Relaxed crystal structures

CuZnS2 (R3m), relaxed in r2SCAN:
{"group": "R3m", "cell": {"a": 3.736, "c": 36.445}, "sites": [["Cu", "3a", 0, 0, 0], ["Cu", "3a", 0, 0, 0.7476], ["Zn", "3a", 0, 0, 0.2521], ["Zn", "3a", 0, 0, 0.4988], ["S", "3a", 0, 0, 0.0622], ["S", "3a", 0, 0, 0.3158], ["S", "3a", 0, 0, 0.5627], ["S", "3a", 0, 0, 0.81]]}

CuZnS2 (P-4m2), relaxed in r2SCAN:
{"group": "P-4m2", "cell": {"a": 3.741, "c": 15.754}, "sites": [["Cu", "1a", 0, 0, 0], ["Cu", "2f", 0.5, 0.5, 0.1586], ["Zn", "2e", 0, 0, 0.3251], ["Zn", "1c", 0.5, 0.5, 0.5], ["S", "2g", 0, 0.5, 0.0785], ["S", "2g", 0, 0.5, 0.7615], ["S", "2g", 0, 0.5, 0.4128]]}

CuGeP2 (I-42d), relaxed in r2SCAN:
{"group": "I-42d", "cell": {"a": 5.329, "c": 10.466}, "sites": [["Cu", "4a", 0, 0, 0], ["Ge", "4b", 0, 0, 0.5], ["P", "8d", 0.2351, 0.25, 0.125]]}

CuZnS2 (P-4m2), relaxed in r2SCAN:
{"group": "P-4m2", "cell": {"a": 3.734, "c": 10.524}, "sites": [["Cu", "2g", 0, 0.5, 0.1186], ["Zn", "2g", 0, 0.5, 0.6311], ["S", "1a", 0, 0, 0], ["S", "2f", 0.5, 0.5, 0.2391], ["S", "1d", 0, 0, 0.5]]}
